Relaxed structures from a DFT study of the N vacancy at the coherent twin boundary through the cations on (111) in ZrN (Fm-3m)

They can include metastable forms and reference structures, such as a clean host or a free molecule. Learned potentials proposed many of the starting structures, and made any amorphous part.

A guest at one site (N125Zr126), relaxed in r2SCAN:
251
Lattice="9.7285 0 0 -4.8643 8.4252 0 0 0 37.2119" pbc="T T T"
Zr 1.627 0.939 1.279
Zr 4.864 0.929 1.264
Zr 8.101 0.939 1.279
Zr 3.236 3.748 1.264
Zr 6.492 3.748 1.264
Zr 0 3.756 1.272
Zr -1.612 6.547 1.272
Zr 1.612 6.547 1.272
Zr 4.864 6.546 1.279
N 0 1.861 2.585
N 3.248 1.875 2.592
N 6.48 1.875 2.592
N -1.634 4.673 2.6
N 1.634 4.673 2.6
N 4.864 4.674 2.592
N -3.252 7.494 2.585
N 0 7.504 2.6
N 3.252 7.494 2.585
Zr -1.609 2.798 3.916
Zr 1.609 2.798 3.916
Zr 4.864 2.808 3.907
Zr -3.246 5.633 3.916
Zr 0 5.617 3.884
Zr 3.246 5.633 3.916
Zr -1.637 8.42 3.916
Zr 1.637 8.42 3.916
Zr 0 0 3.952
N 1.648 0.952 5.244
N 8.08 0.952 5.244
N 4.864 6.522 5.244
N 4.864 0.944 5.255
N 3.25 3.74 5.255
N 6.479 3.74 5.255
N 0 3.755 5.251
N -1.612 6.548 5.251
N 1.612 6.548 5.251
Zr 0 1.89 6.548
Zr -3.227 7.48 6.548
Zr 3.227 7.48 6.548
Zr 3.222 1.86 6.583
Zr 6.507 1.86 6.583
Zr -1.632 4.675 6.569
Zr 1.632 4.675 6.569
Zr 4.864 4.705 6.583
Zr 0 7.501 6.569
N 4.864 2.808 7.833
N 0 5.617 7.842
N 3.267 0 7.856
N 6.461 0 7.856
N -1.634 2.83 7.856
N 1.634 2.83 7.856
N -3.231 5.595 7.856
N 3.231 5.595 7.856
Zr 0 3.733 9.239
Zr -1.631 6.559 9.239
Zr 1.631 6.559 9.239
Zr 4.864 0.937 9.251
Zr 1.666 0.962 9.259
Zr 8.063 0.962 9.259
Zr 3.243 3.744 9.251
Zr 6.485 3.744 9.251
Zr 4.864 6.502 9.259
N 0 0 10.584
N 0 5.617 10.644
N -1.618 2.814 10.655
N 1.618 2.814 10.655
N 4.864 2.808 10.654
N -3.236 5.617 10.655
N 3.236 5.617 10.655
N -1.618 8.419 10.655
N 1.618 8.419 10.655
Zr 0 1.865 11.902
Zr 3.246 1.874 11.928
Zr 6.482 1.874 11.928
Zr -1.621 4.681 11.93
Zr 1.621 4.681 11.93
Zr 4.864 4.677 11.928
Zr -3.249 7.493 11.902
Zr 0 7.489 11.93
Zr 3.249 7.493 11.902
N 1.617 0.934 13.233
N 4.864 0.938 13.24
N 8.111 0.934 13.233
N 0 3.737 13.232
N 3.244 3.744 13.24
N 6.484 3.744 13.24
N -1.628 6.556 13.232
N 1.628 6.556 13.232
N 4.864 6.558 13.233
Zr 0 0 14.59
Zr -1.621 2.812 14.587
Zr 1.621 2.812 14.587
Zr 4.864 2.808 14.585
Zr -3.239 5.616 14.587
Zr 0 5.617 14.591
Zr 3.239 5.616 14.587
Zr -1.619 8.423 14.587
Zr 1.619 8.423 14.587
N 0 1.87 15.905
N 3.242 1.872 15.905
N 6.486 1.872 15.905
N -1.62 4.681 15.909
N 1.62 4.681 15.909
N 4.864 4.681 15.905
N -3.245 7.49 15.905
N 0 7.488 15.909
N 3.245 7.49 15.905
Zr 1.621 0.936 17.218
Zr 4.864 0.937 17.219
Zr 8.107 0.936 17.218
Zr 0 3.742 17.215
Zr 3.243 3.744 17.219
Zr 6.485 3.744 17.219
Zr -1.624 6.554 17.215
Zr 1.624 6.554 17.215
Zr 4.864 6.553 17.218
N 0 0 18.548
N 3.243 0 18.548
N 6.486 0 18.548
N -1.621 2.808 18.548
N 1.621 2.808 18.548
N -3.243 5.617 18.548
N 0 5.617 18.544
N 3.243 5.617 18.548
N 4.864 2.808 18.551
Zr 0 1.874 19.878
Zr 3.242 1.872 19.879
Zr 6.486 1.872 19.879
Zr -1.621 4.681 19.88
Zr 1.621 4.681 19.88
Zr 4.864 4.681 19.879
Zr -3.241 7.488 19.878
Zr 0 7.489 19.88
Zr 3.241 7.488 19.878
N 1.621 0.936 21.189
N 4.864 0.937 21.188
N 8.108 0.936 21.189
N 0 3.744 21.191
N 3.243 3.744 21.188
N 6.485 3.744 21.188
N -1.622 6.553 21.191
N 1.622 6.553 21.191
N 4.864 6.554 21.189
Zr 0 0 22.51
Zr 3.244 0.001 22.509
Zr 6.484 0.001 22.509
Zr 1.623 2.809 22.509
Zr 4.864 2.808 22.51
Zr 8.106 2.809 22.509
Zr 0 5.617 22.506
Zr 3.243 5.615 22.509
Zr 6.485 5.615 22.509
N 0 1.871 23.862
N 3.241 1.871 23.864
N 6.488 1.871 23.864
N -1.62 4.681 23.863
N 1.62 4.681 23.863
N 4.864 4.683 23.864
N -3.244 7.489 23.862
N 0 7.488 23.863
N 3.244 7.489 23.862
Zr 1.622 0.936 25.173
Zr 4.864 0.937 25.171
Zr 8.107 0.936 25.173
Zr 0 3.744 25.172
Zr 3.244 3.744 25.171
Zr 6.485 3.744 25.171
Zr -1.622 6.553 25.172
Zr 1.622 6.553 25.172
Zr 4.864 6.553 25.173
N 0 0 26.448
N 3.244 0 26.45
N 6.485 0 26.45
N -1.622 2.809 26.45
N 1.622 2.809 26.45
N -3.242 5.616 26.45
N 0 5.617 26.45
N 3.242 5.616 26.45
N 4.864 2.808 26.453
Zr 0 1.872 27.851
Zr 3.242 1.872 27.853
Zr 6.486 1.872 27.853
Zr -1.621 4.681 27.852
Zr 1.621 4.681 27.852
Zr 4.864 4.681 27.853
Zr -3.243 7.489 27.851
Zr 0 7.488 27.852
Zr 3.243 7.489 27.851
N 0 0 29.252
N 3.241 0 29.255
N 6.487 0 29.255
N -1.621 2.807 29.255
N 1.621 2.807 29.255
N 4.864 2.808 29.259
N -3.244 5.618 29.255
N 0 5.617 29.254
N 3.244 5.618 29.255
Zr 1.619 0.935 30.541
Zr 4.864 0.934 30.532
Zr 8.109 0.935 30.541
Zr 0 3.745 30.533
Zr 3.241 3.745 30.532
Zr 6.487 3.745 30.532
Zr -1.621 6.553 30.533
Zr 1.621 6.553 30.533
Zr 4.864 6.555 30.541
N 0 1.875 31.841
N 3.249 1.876 31.843
N 6.48 1.876 31.843
N -1.624 4.679 31.845
N 1.624 4.679 31.845
N 4.864 4.674 31.843
N -3.241 7.488 31.841
N 0 7.492 31.845
N 3.241 7.488 31.841
Zr 0 0 33.193
Zr -1.617 2.803 33.195
Zr 1.617 2.803 33.195
Zr 4.864 2.808 33.198
Zr -3.246 5.623 33.195
Zr 0 5.617 33.195
Zr 3.246 5.623 33.195
Zr -1.629 8.424 33.195
Zr 1.629 8.424 33.195
N 1.624 0.938 34.521
N 4.864 0.933 34.511
N 8.104 0.938 34.521
N 3.24 3.746 34.511
N 6.488 3.746 34.511
N 0 3.75 34.519
N 4.864 6.55 34.521
N -1.616 6.55 34.519
N 1.616 6.55 34.519
Zr 0 1.873 35.827
Zr 3.248 1.875 35.832
Zr 6.481 1.875 35.832
Zr -1.626 4.678 35.834
Zr 1.626 4.678 35.834
Zr 4.864 4.675 35.832
Zr -3.242 7.489 35.827
Zr 0 7.495 35.834
Zr 3.242 7.489 35.827
N 0 5.617 37.141
N 0 0 37.164
N -1.617 2.802 37.157
N 1.617 2.802 37.157
N 4.864 2.808 37.167
N -3.246 5.624 37.157
N 3.246 5.624 37.157
N -1.629 8.424 37.157
N 1.629 8.424 37.157

A guest at one site (N125Zr126), relaxed in r2SCAN:
251
Lattice="9.7285 0 0 -4.8643 8.4252 0 0 0 37.2119" pbc="T T T"
Zr 1.621 6.553 1.248
Zr 1.621 0.936 1.313
Zr 4.854 0.934 1.268
Zr 8.117 0.934 1.268
Zr 0.006 3.737 1.268
Zr 3.236 3.737 1.268
Zr 6.486 3.745 1.277
Zr -1.625 6.562 1.268
Zr 4.868 6.562 1.268
N -0.015 1.881 2.572
N 3.258 1.881 2.572
N 6.486 1.879 2.586
N -1.628 4.677 2.586
N 1.621 4.694 2.588
N 4.87 4.677 2.586
N -3.243 7.472 2.572
N 0.011 7.483 2.588
N 3.232 7.483 2.588
Zr 6.486 0.017 3.912
Zr -1.594 2.793 3.917
Zr 1.621 2.835 3.885
Zr 4.837 2.793 3.917
Zr -3.243 5.648 3.917
Zr -0.014 5.608 3.912
Zr 3.257 5.608 3.912
Zr -1.599 8.412 3.885
Zr 4.841 8.412 3.885
N 6.486 3.745 5.246
N 4.878 0.933 5.259
N 8.094 0.933 5.259
N -0.004 3.758 5.259
N 3.247 3.758 5.259
N -1.612 6.543 5.259
N 4.855 6.543 5.259
N 1.621 6.553 5.257
Zr -0.042 1.896 6.592
Zr 3.284 1.896 6.592
Zr 6.486 1.861 6.561
Zr -1.612 4.686 6.561
Zr 1.621 4.657 6.561
Zr 4.855 4.686 6.561
Zr -3.243 7.441 6.592
Zr -0.021 7.501 6.561
Zr 3.263 7.501 6.561
N 0.004 5.619 7.842
N 3.239 5.619 7.842
N 1.621 8.42 7.842
N 1.621 2.816 7.852
N 4.869 2.811 7.853
N 8.102 2.811 7.853
N 6.486 5.611 7.853
N -1.615 8.422 7.852
N 4.858 8.422 7.852
Zr 1.621 0.936 9.223
Zr 4.864 0.934 9.249
Zr 8.108 0.934 9.249
Zr 0.002 3.745 9.249
Zr 3.241 3.745 9.249
Zr 6.486 3.745 9.25
Zr -1.62 6.554 9.249
Zr 1.621 6.553 9.243
Zr 4.863 6.554 9.249
N 0.003 0.002 10.647
N 3.24 0.002 10.647
N -1.618 2.807 10.65
N 1.621 2.805 10.647
N 4.861 2.807 10.65
N -3.243 5.62 10.65
N 0.005 5.62 10.648
N 3.237 5.62 10.648
N 1.621 8.419 10.648
Zr 0 1.873 11.932
Zr 3.243 1.873 11.932
Zr 6.486 1.872 11.923
Zr -1.621 4.681 11.923
Zr 1.621 4.679 11.932
Zr 4.864 4.681 11.923
Zr -3.243 7.488 11.932
Zr -0.001 7.49 11.932
Zr 3.244 7.49 11.932
N 1.621 0.936 13.235
N 4.867 0.936 13.238
N 8.105 0.936 13.238
N -0.001 3.747 13.238
N 3.244 3.747 13.238
N 6.486 3.745 13.237
N -1.62 6.551 13.238
N 1.621 6.553 13.24
N 4.863 6.551 13.238
Zr 0.002 0.001 14.588
Zr 3.241 0.001 14.588
Zr 6.486 0.001 14.59
Zr -1.619 2.807 14.588
Zr 1.621 2.807 14.588
Zr 4.861 2.807 14.588
Zr -3.243 5.62 14.588
Zr -0.001 5.616 14.59
Zr 3.244 5.616 14.59
N -0.001 1.873 15.911
N 3.244 1.873 15.911
N 6.486 1.874 15.908
N -1.623 4.68 15.908
N 1.621 4.68 15.907
N 4.866 4.68 15.908
N -3.243 7.488 15.911
N -0.001 7.489 15.907
N 3.243 7.489 15.907
Zr 1.621 0.936 17.221
Zr 4.866 0.935 17.221
Zr 8.106 0.935 17.221
Zr 0 3.746 17.221
Zr 3.243 3.746 17.221
Zr 6.486 3.745 17.222
Zr -1.62 6.552 17.221
Zr 1.621 6.553 17.222
Zr 4.863 6.552 17.221
N -1.62 2.808 18.549
N 4.863 2.808 18.549
N -3.243 5.618 18.549
N 0 0 18.55
N 3.242 0 18.55
N 6.486 0 18.552
N 1.621 2.808 18.55
N 0 5.617 18.552
N 3.243 5.617 18.552
Zr -0.001 1.873 19.88
Zr 3.244 1.873 19.88
Zr 6.486 1.874 19.878
Zr -1.623 4.68 19.878
Zr 1.621 4.68 19.878
Zr 4.866 4.68 19.878
Zr -3.243 7.488 19.88
Zr -0.001 7.49 19.878
Zr 3.244 7.49 19.878
N 1.621 0.936 21.188
N 4.865 0.935 21.191
N 8.106 0.935 21.191
N 0.001 3.746 21.191
N 3.242 3.746 21.191
N 6.486 3.745 21.193
N -1.62 6.553 21.191
N 1.621 6.553 21.19
N 4.863 6.553 21.191
Zr 0.001 0.001 22.512
Zr 3.241 0.001 22.512
Zr 6.486 0 22.513
Zr -1.62 2.808 22.511
Zr 1.621 2.807 22.512
Zr 4.863 2.808 22.511
Zr -3.243 5.618 22.511
Zr 0 5.617 22.513
Zr 3.243 5.617 22.513
N -0.002 1.873 23.864
N 3.245 1.873 23.864
N 6.486 1.875 23.863
N -1.623 4.679 23.863
N 1.621 4.681 23.863
N 4.866 4.679 23.863
N -3.243 7.487 23.864
N 0 7.489 23.863
N 3.243 7.489 23.863
Zr 1.621 0.936 25.167
Zr 4.864 0.935 25.17
Zr 8.107 0.935 25.17
Zr 0.001 3.745 25.17
Zr 3.242 3.745 25.17
Zr 6.486 3.745 25.174
Zr -1.621 6.554 25.17
Zr 1.621 6.553 25.172
Zr 4.864 6.554 25.17
N 0.001 0.001 26.452
N 3.242 0.001 26.452
N 6.486 0 26.452
N -1.621 2.808 26.451
N 1.621 2.807 26.452
N 4.863 2.808 26.451
N -3.243 5.618 26.451
N 0 5.617 26.452
N 3.243 5.617 26.452
Zr -0.001 1.873 27.853
Zr 3.244 1.873 27.853
Zr 6.486 1.873 27.853
Zr -1.622 4.68 27.853
Zr 1.621 4.681 27.853
Zr 4.865 4.68 27.853
Zr -3.243 7.488 27.853
Zr 0 7.489 27.853
Zr 3.243 7.489 27.853
N -0.001 0 29.255
N 3.244 0 29.255
N 6.486 0.002 29.257
N 1.621 2.809 29.255
N 4.866 2.809 29.253
N 8.106 2.809 29.253
N -0.002 5.616 29.257
N 3.244 5.616 29.257
N 6.486 5.615 29.253
Zr 1.621 0.936 30.526
Zr 4.863 0.939 30.533
Zr 8.108 0.939 30.533
Zr -0.002 3.742 30.533
Zr 3.244 3.742 30.533
Zr 6.486 3.745 30.538
Zr -1.624 6.553 30.533
Zr 1.621 6.553 30.523
Zr 4.867 6.553 30.533
N 0.001 1.871 31.844
N 3.241 1.871 31.844
N 6.486 1.866 31.839
N -1.616 4.684 31.839
N 1.621 4.686 31.844
N 4.859 4.684 31.839
N -3.243 7.491 31.844
N 0.004 7.486 31.844
N 3.238 7.486 31.844
Zr 0.003 0.001 33.195
Zr 3.24 0.001 33.195
Zr 6.486 0.007 33.199
Zr 1.621 2.805 33.195
Zr 4.873 2.813 33.194
Zr 8.099 2.813 33.194
Zr -0.006 5.613 33.199
Zr 3.249 5.613 33.199
Zr 6.486 5.607 33.194
N 1.621 0.936 34.517
N 4.859 0.934 34.511
N 8.112 0.934 34.511
N 0.005 3.741 34.511
N 3.238 3.741 34.511
N 6.486 3.745 34.524
N -1.622 6.559 34.511
N 1.621 6.553 34.499
N 4.865 6.559 34.511
Zr -0.003 1.874 35.827
Zr 3.246 1.874 35.827
Zr 6.486 1.867 35.821
Zr -1.617 4.683 35.821
Zr 1.621 4.691 35.825
Zr 4.86 4.683 35.821
Zr -3.243 7.486 35.827
Zr 0.009 7.484 35.825
Zr 3.234 7.484 35.825
N 0.008 0.005 37.152
N 3.235 0.005 37.152
N 6.486 0.008 37.162
N 1.621 2.799 37.152
N 4.869 2.811 37.157
N 8.102 2.811 37.157
N -0.007 5.613 37.162
N 3.25 5.613 37.162
N 6.486 5.611 37.157

A guest at one site (N125Zr126), relaxed in r2SCAN:
251
Lattice="9.7285 0 0 -4.8643 8.4252 0 0 0 37.2119" pbc="T T T"
Zr 1.599 0.923 1.252
Zr 4.886 0.923 1.252
Zr 8.107 0.943 1.271
Zr 0.025 3.73 1.286
Zr 6.46 3.73 1.286
Zr 3.243 3.77 1.252
Zr 1.615 6.549 1.271
Zr 4.871 6.549 1.271
Zr -1.621 6.582 1.286
N -0.022 1.872 2.584
N 6.507 1.872 2.584
N -1.621 4.681 2.578
N 1.611 4.699 2.584
N 4.875 4.699 2.584
N -3.254 7.47 2.584
N 0.011 7.47 2.584
N 3.243 7.489 2.601
Zr 0.033 0.019 3.89
Zr 6.453 0.019 3.89
Zr 1.605 2.818 3.927
Zr 4.881 2.818 3.927
Zr 8.107 2.801 3.902
Zr 0.007 5.621 3.902
Zr 3.243 5.579 3.89
Zr 6.479 5.621 3.902
Zr -1.621 8.406 3.927
N 1.598 0.923 5.272
N 4.888 0.923 5.272
N 8.107 0.925 5.253
N -0.011 3.751 5.262
N 3.243 3.771 5.272
N 6.497 3.751 5.262
N -1.621 6.54 5.262
N 1.631 6.559 5.253
N 4.854 6.559 5.253
Zr 3.243 1.872 6.517
Zr 0.013 1.872 6.568
Zr 6.473 1.872 6.568
Zr -1.621 4.681 6.592
Zr 1.628 4.67 6.568
Zr 4.857 4.67 6.568
Zr -3.237 7.5 6.568
Zr -0.006 7.5 6.568
Zr 3.243 7.489 6.572
N 3.243 0.008 7.847
N -1.621 2.808 7.842
N 1.629 2.804 7.847
N 4.857 2.804 7.847
N -3.244 5.617 7.842
N 0.001 5.617 7.842
N 3.243 5.619 7.846
N 1.624 8.424 7.846
N 4.862 8.424 7.846
Zr 1.622 0.936 9.246
Zr 4.864 0.936 9.246
Zr 8.107 0.936 9.25
Zr 3.243 3.744 9.246
Zr 1.622 6.553 9.25
Zr 4.864 6.553 9.25
Zr 0 3.744 9.251
Zr 6.485 3.744 9.251
Zr -1.621 6.553 9.251
N 0.001 0.001 10.65
N 6.485 0.001 10.65
N -1.621 2.81 10.651
N 1.62 2.809 10.65
N 4.866 2.809 10.65
N -3.242 5.616 10.651
N -0.001 5.616 10.651
N 3.243 5.616 10.65
N -1.621 8.423 10.65
Zr 0 1.871 11.929
Zr 3.243 1.872 11.924
Zr 6.485 1.871 11.929
Zr -1.621 4.681 11.931
Zr 1.623 4.681 11.929
Zr 4.863 4.681 11.929
Zr -3.244 7.49 11.929
Zr 0.001 7.49 11.929
Zr 3.243 7.489 11.927
N 1.622 0.937 13.238
N 4.863 0.937 13.238
N 8.107 0.937 13.236
N 0.002 3.743 13.234
N 3.243 3.743 13.238
N 6.484 3.743 13.234
N -1.621 6.555 13.234
N 1.62 6.552 13.236
N 4.865 6.552 13.236
Zr -1.621 2.811 14.59
Zr 1.621 2.809 14.59
Zr 4.865 2.809 14.59
Zr -3.241 5.616 14.59
Zr -0.002 5.616 14.59
Zr 3.243 5.619 14.588
Zr -1.621 8.424 14.59
Zr 1.623 8.424 14.588
Zr 4.862 8.424 14.588
N 0.001 1.871 15.91
N 3.243 1.872 15.907
N 6.485 1.871 15.91
N -1.621 4.681 15.912
N 1.623 4.681 15.91
N 4.863 4.681 15.91
N -3.244 7.49 15.91
N 0.001 7.49 15.91
N 3.243 7.489 15.912
Zr 1.623 0.937 17.222
Zr 4.863 0.937 17.222
Zr 8.107 0.937 17.221
Zr -0.001 3.745 17.22
Zr 3.243 3.743 17.222
Zr 6.487 3.745 17.22
Zr -1.621 6.552 17.22
Zr 1.621 6.553 17.221
Zr 4.865 6.553 17.221
N -0.001 0 18.549
N 6.486 0 18.549
N 3.243 5.617 18.549
N -1.621 2.808 18.55
N 1.62 2.809 18.551
N 4.865 2.809 18.551
N -3.243 5.617 18.55
N 0.001 5.617 18.55
N -1.621 8.424 18.551
Zr 0 1.872 19.879
Zr 3.243 1.872 19.879
Zr 6.486 1.872 19.879
Zr -1.621 4.681 19.878
Zr 1.622 4.681 19.879
Zr 4.864 4.681 19.879
Zr -3.243 7.489 19.879
Zr 0.001 7.489 19.879
Zr 3.243 7.489 19.88
N 1.622 0.937 21.192
N 4.863 0.937 21.192
N 8.107 0.937 21.191
N 0 3.744 21.19
N 3.243 3.743 21.192
N 6.485 3.744 21.19
N -1.621 6.553 21.19
N 1.621 6.553 21.191
N 4.865 6.553 21.191
Zr 0 0 22.51
Zr 6.486 0 22.51
Zr -1.621 2.809 22.512
Zr 1.62 2.809 22.512
Zr 4.865 2.809 22.512
Zr -3.243 5.617 22.512
Zr 0 5.617 22.512
Zr 3.243 5.617 22.51
Zr -1.621 8.424 22.512
N 0 1.871 23.863
N 3.243 1.872 23.863
N 6.486 1.871 23.863
N -1.621 4.681 23.862
N 1.622 4.681 23.863
N 4.863 4.681 23.863
N -3.244 7.49 23.863
N 0.001 7.49 23.863
N 3.243 7.489 23.865
Zr 1.621 0.936 25.173
Zr 4.864 0.936 25.173
Zr 8.107 0.938 25.172
Zr -0.001 3.745 25.17
Zr 3.243 3.745 25.173
Zr 6.486 3.745 25.17
Zr -1.621 6.552 25.17
Zr 1.62 6.552 25.172
Zr 4.866 6.552 25.172
N 3.243 -0.001 26.45
N 6.486 0 26.451
N 9.728 0 26.451
N -1.621 2.808 26.451
N 1.621 2.809 26.45
N 4.865 2.809 26.45
N -3.243 5.617 26.451
N 0 5.617 26.451
N 3.243 5.618 26.451
Zr 0.001 1.872 27.852
Zr 3.243 1.872 27.851
Zr 6.485 1.872 27.852
Zr -1.621 4.681 27.851
Zr 1.622 4.68 27.852
Zr 4.864 4.68 27.852
Zr -3.243 7.49 27.852
Zr 0 7.49 27.852
Zr 3.243 7.489 27.854
N -1.621 2.807 29.252
N 1.62 2.809 29.256
N 4.866 2.809 29.256
N -3.244 5.617 29.252
N 0.001 5.617 29.252
N 3.243 5.619 29.256
N -1.621 8.423 29.256
N 1.623 8.424 29.256
N 4.862 8.424 29.256
Zr 1.621 0.936 30.53
Zr 4.865 0.936 30.53
Zr 8.107 0.937 30.538
Zr -0.004 3.747 30.534
Zr 3.243 3.745 30.53
Zr 6.489 3.747 30.534
Zr -1.621 6.549 30.534
Zr 1.621 6.552 30.538
Zr 4.865 6.552 30.538
N 0.006 1.872 31.841
N 3.243 1.872 31.845
N 6.48 1.872 31.841
N -1.621 4.681 31.846
N 1.624 4.675 31.841
N 4.861 4.675 31.841
N -3.24 7.494 31.841
N -0.003 7.494 31.841
N 3.243 7.489 31.831
Zr 1.618 2.811 33.197
Zr 4.868 2.811 33.197
Zr 8.107 2.803 33.19
Zr 0.004 5.619 33.19
Zr 3.243 5.628 33.191
Zr 6.481 5.619 33.19
Zr -1.621 8.421 33.197
Zr 1.632 8.419 33.191
Zr 4.854 8.419 33.191
N 1.632 0.942 34.511
N 4.854 0.942 34.511
N 8.107 0.946 34.521
N -0.003 3.746 34.514
N 3.243 3.733 34.511
N 6.489 3.746 34.514
N -1.621 6.549 34.514
N 1.613 6.548 34.521
N 4.873 6.548 34.521
Zr 0.009 1.87 35.828
Zr 6.477 1.87 35.828
Zr -1.621 4.681 35.824
Zr 1.628 4.674 35.828
Zr 4.858 4.674 35.828
Zr -3.24 7.498 35.828
Zr -0.003 7.498 35.828
Zr 3.243 7.489 35.8
Zr 3.243 1.872 35.867
N 1.608 2.816 37.14
N 4.878 2.816 37.14
N -1.621 8.409 37.14
N -1.621 2.819 37.158
N -3.234 5.612 37.158
N -0.009 5.612 37.158
N 3.243 5.629 37.151
N 1.632 8.419 37.151
N 4.853 8.419 37.151
